Relaxed structures: Fd-3m ZnGa2O4(111) on P-3m1 Ba3MgNb2O9(0001)

2 cells of ZnGa2O4(111) on 2 of Ba3MgNb2O9(0001), with [1-10] along [2-1-10]; the film is strained by −2.1% and −2.1% in the plane and +1.5% along its normal. The learned potential PET-MAD placed the film on the substrate, for up to three pairs of terminations. DFT then relaxed up to 6 Å on each side of the interface, with the rest of the substrate held and the rest of the film rigid, and the same atoms of each slab alone.

The interface (18 Ba, 32 Ga, 6 Mg, 12 Nb, 118 O and 16 Zn atoms), relaxed in r2SCAN+rVV10:
202
Lattice="-2.8809 4.9899 0 -8.6427 -4.9899 0 0 0 53.76" pbc="T T F"
Mg -8.639 -4.986 6.844
O -8.653 -3.245 7.423
O -10.013 -0.865 7.427
O -4.381 4.116 7.434
Ba -5.623 -3.243 7.516
O -7.236 -0.857 7.624
Ba -3.035 1.574 7.612
O -4.289 -0.863 7.651
O -5.78 1.703 7.656
Nb -2.906 -1.678 8.541
Nb -8.599 -1.635 8.525
O -7.219 -2.531 9.822
O -8.677 0 9.823
Ba -5.766 -0.003 9.81
O -1.478 2.475 9.819
O -4.341 -2.504 9.866
O -2.85 0.026 9.855
O -4.285 2.508 9.857
Ba -11.519 0.001 10.013
Nb -5.748 -3.317 11.121
Nb -2.885 1.662 11.109
O -7.163 -4.136 12.168
Ba -8.643 -1.663 12.217
O -5.762 -1.708 12.168
Ba -2.881 -1.663 12.217
O -7.241 0.854 12.168
O -4.282 0.854 12.168
O -1.479 0.854 12.168
O -2.881 3.282 12.168
Mg -5.762 0 13.397
Mg 0 0 13.397
O -8.643 -3.282 14.626
Ba -5.762 -3.327 14.577
O -10.044 -0.854 14.626
O -7.241 -0.854 14.626
O -4.282 -0.854 14.626
O -1.479 -0.854 14.626
O -5.762 1.708 14.626
Ba -2.881 1.663 14.577
Nb -8.643 -1.663 15.666
Nb -2.881 -1.663 15.666
O -7.202 -2.495 16.933
O -4.321 -2.495 16.933
O -8.643 0 16.933
Ba -5.762 0 16.933
O -2.881 0 16.933
Ba 0 0 16.933
O -4.321 2.495 16.933
O -1.44 2.495 16.933
Nb -5.762 -3.327 18.2
Nb -2.881 1.663 18.2
O -7.163 -4.136 19.24
O -5.762 -1.708 19.24
O -7.241 0.854 19.24
O -4.282 0.854 19.24
O -1.479 0.854 19.24
O -2.881 3.282 19.24
Ba -8.643 -1.663 19.289
Ba -2.881 -1.663 19.289
Mg -5.762 0 20.469
Mg 0 0 20.469
Ba -5.762 -3.327 21.649
Ba -2.881 1.663 21.649
O -8.643 -3.282 21.698
O -10.044 -0.854 21.698
O -7.241 -0.854 21.698
O -4.282 -0.854 21.698
O -1.479 -0.854 21.698
O -5.762 1.708 21.698
Nb -8.646 -1.656 22.745
Nb -2.879 -1.647 22.738
O -7.194 -2.459 24.016
O -4.363 -2.468 24.017
Ba -11.515 0.002 23.992
O -8.681 0.003 23.992
Ba -5.772 0.016 23.989
O -2.839 -0.041 23.99
O -4.279 2.479 24.006
O -1.446 2.491 24.006
Nb -2.882 1.646 25.246
Nb -5.761 -3.29 25.256
O -7.259 -4.175 26.245
O -7.228 0.819 26.177
O -4.292 0.768 26.174
O -1.387 0.766 26.244
O -5.786 -1.777 26.411
O -2.855 3.151 26.391
Ba -8.66 -1.47 26.465
Ba -2.863 -1.548 26.521
Mg -5.76 0.47 27.544
Ga -8.644 -4.377 27.578
Zn -2.891 2.405 28.313
Zn -5.747 -2.576 28.356
O -7.387 -3.418 28.826
O -7.032 1.56 28.849
O -4.478 1.567 28.849
O -1.258 1.579 28.822
O -2.878 4.264 28.878
O -8.649 -0.827 29.013
O -5.761 -0.793 29.015
O -2.87 -0.824 29.011
Ga -8.64 -2.485 30.045
Ga -7.197 -0.003 30.048
Ga -4.319 -0.009 30.049
Ga -5.759 2.48 30.02
Ga -10.063 -0.002 30.058
Ga -1.458 -0.008 30.059
O -8.643 -4.163 31.068
O -5.757 0.836 31.097
O -9.967 -1.597 31.21
O -7.34 -1.604 31.231
O -4.175 -1.599 31.229
O -8.645 0.698 31.213
O -2.874 0.696 31.211
O -4.436 3.398 31.208
Zn -5.75 -2.479 31.918
Zn -2.888 2.494 31.926
Ga -8.64 -0.835 32.484
Ga -2.877 -0.843 32.48
Zn -8.642 -4.161 33.042
Zn -5.759 0.83 33.046
O -7.327 -0.077 33.75
O -1.566 -0.077 33.75
O -8.637 -2.353 33.751
O -9.953 -0.074 33.75
O -4.191 -0.074 33.75
O -5.756 2.637 33.751
O -5.758 -2.497 33.868
O -2.877 2.493 33.868
Ga -10.079 -1.667 34.916
Ga -7.198 -1.665 34.918
Ga -4.317 -1.667 34.916
Ga -8.642 0.829 34.918
Ga -2.88 0.829 34.918
Ga -4.317 3.325 34.918
O -8.641 -0.835 35.965
O -2.879 -0.835 35.965
O -7.07 -3.253 36.085
O -5.76 -0.979 36.083
O -7.326 1.73 36.082
O -4.189 1.736 36.085
O -1.564 1.73 36.082
O -2.879 4.011 36.083
Zn -8.638 -4.16 36.784
Zn -5.757 0.83 36.784
Ga -5.757 -2.497 37.355
Ga -2.876 2.493 37.355
Zn -8.641 -0.835 37.925
Zn -2.879 -0.835 37.925
O -10.208 -1.74 38.625
O -7.072 -1.737 38.625
O -4.447 -1.74 38.625
O -8.637 0.974 38.626
O -2.875 0.974 38.626
O -4.191 3.253 38.625
O -8.639 -4.161 38.743
O -5.758 0.829 38.743
Ga -7.198 -3.33 39.791
Ga -5.761 -0.834 39.793
Ga -7.198 1.662 39.793
Ga -4.317 1.66 39.791
Ga -1.436 1.662 39.793
Ga -2.88 4.155 39.793
O -5.76 -2.498 40.841
O -2.879 2.492 40.841
O -8.641 -2.643 40.958
O -10.207 0.067 40.957
O -7.07 0.073 40.96
O -4.445 0.067 40.957
O -1.308 0.073 40.96
O -5.76 2.347 40.958
Zn -8.631 -0.829 41.68
Zn -2.882 -0.836 41.727
Ga -8.664 -4.175 42.226
Ga -5.73 0.846 42.251
Zn -5.72 -2.474 42.762
Zn -2.918 2.471 42.797
O -7.287 -3.379 43.487
O -5.774 -0.707 43.473
O -7.097 1.585 43.472
O -4.454 1.581 43.504
O -1.307 1.614 43.47
O -2.853 4.294 43.471
O -2.861 -0.824 43.647
O -8.637 -0.831 43.73
Ga -8.66 -2.561 44.626
Ga -10.146 0.016 44.628
Ga -7.122 0.044 44.605
Ga -4.283 0.016 44.787
Ga -1.454 -0.012 44.794
Ga -5.724 2.515 44.787
O -8.598 -4.134 45.665
O -5.802 0.807 45.678
O -4.186 -1.59 45.78
O -2.85 0.704 45.81
O -4.408 3.411 45.808
O -9.976 -1.603 45.947
O -7.335 -1.623 45.948
O -8.672 0.69 45.953
Zn -5.68 -2.453 46.124
Zn -2.964 2.44 46.205
Ga -8.648 -0.84 46.915

The strained slab of Fd-3m ZnGa2O4(111) alone (32 Ga, 64 O and 16 Zn atoms), relaxed in r2SCAN+rVV10:
112
Lattice="-2.8809 4.9899 0 -8.6427 -4.9899 0 0 0 33.6" pbc="T T F"
Ga -8.625 -4.155 7.26
Zn -5.663 -2.446 7.957
Zn -2.961 2.441 8.008
O -7.293 -3.386 8.198
O -1.306 1.622 8.184
O -2.844 4.285 8.185
O -5.78 -0.711 8.355
O -7.1 1.576 8.354
O -4.451 1.582 8.382
O -8.672 -0.856 8.483
O -2.833 -0.811 8.469
Ga -7.178 0.007 9.388
Ga -4.342 -0.016 9.39
Ga -5.779 2.474 9.39
Ga -8.62 -2.429 9.53
Ga -10.009 -0.024 9.531
Ga -1.514 -0.05 9.553
O -8.64 -4.164 10.412
O -5.771 0.819 10.516
O -9.99 -1.617 10.66
O -7.324 -1.617 10.679
O -4.178 -1.588 10.651
O -8.657 0.692 10.679
O -2.862 0.7 10.677
O -4.42 3.398 10.677
Zn -5.716 -2.476 11.371
Zn -2.913 2.469 11.401
Ga -2.902 -0.852 11.918
Ga -8.613 -0.822 11.939
Zn -5.753 0.829 12.45
Zn -8.645 -4.167 12.494
O -8.635 -2.354 13.195
O -9.951 -0.075 13.195
O -7.326 -0.079 13.194
O -4.189 -0.075 13.195
O -1.564 -0.079 13.194
O -5.754 2.636 13.195
O -5.756 -2.499 13.313
O -2.875 2.491 13.313
Ga -10.077 -1.669 14.361
Ga -7.196 -1.666 14.362
Ga -4.315 -1.669 14.361
Ga -8.64 0.827 14.362
Ga -2.878 0.827 14.362
Ga -4.315 3.324 14.362
O -8.64 -0.837 15.41
O -2.878 -0.837 15.41
O -7.068 -3.255 15.53
O -5.758 -0.981 15.528
O -7.324 1.728 15.526
O -4.187 1.735 15.53
O -1.563 1.728 15.526
O -2.877 4.009 15.528
Zn -8.636 -4.162 16.228
Zn -5.755 0.828 16.228
Ga -5.755 -2.499 16.799
Ga -2.875 2.491 16.799
Zn -8.639 -0.837 17.369
Zn -2.877 -0.837 17.369
O -10.207 -1.742 18.07
O -7.07 -1.739 18.07
O -4.445 -1.742 18.07
O -8.635 0.972 18.07
O -2.873 0.972 18.07
O -4.189 3.251 18.07
O -8.637 -4.162 18.188
O -5.756 0.828 18.188
Ga -7.196 -3.332 19.236
Ga -5.759 -0.836 19.237
Ga -7.196 1.66 19.237
Ga -4.315 1.658 19.236
Ga -1.434 1.66 19.237
Ga -2.878 4.154 19.237
O -5.759 -2.5 20.285
O -2.878 2.49 20.285
O -8.639 -2.644 20.403
O -10.205 0.065 20.402
O -7.068 0.072 20.405
O -4.443 0.065 20.402
O -1.306 0.072 20.405
O -5.758 2.345 20.403
Zn -8.63 -0.831 21.125
Zn -2.88 -0.838 21.171
Ga -8.663 -4.176 21.671
Ga -5.728 0.844 21.696
Zn -5.718 -2.476 22.206
Zn -2.916 2.469 22.242
O -7.286 -3.381 22.932
O -5.772 -0.709 22.918
O -7.095 1.583 22.917
O -4.452 1.579 22.948
O -1.305 1.612 22.915
O -2.852 4.293 22.915
O -2.86 -0.826 23.091
O -8.635 -0.832 23.174
Ga -7.12 0.042 24.05
Ga -8.658 -2.563 24.071
Ga -10.144 0.014 24.073
Ga -4.282 0.014 24.232
Ga -1.453 -0.013 24.238
Ga -5.722 2.513 24.232
O -8.597 -4.136 25.11
O -5.801 0.805 25.123
O -4.184 -1.591 25.224
O -2.848 0.703 25.255
O -4.406 3.409 25.252
O -9.974 -1.605 25.392
O -7.333 -1.625 25.392
O -8.671 0.688 25.398
Zn -5.678 -2.455 25.569
Zn -2.963 2.438 25.65
Ga -8.646 -0.842 26.36
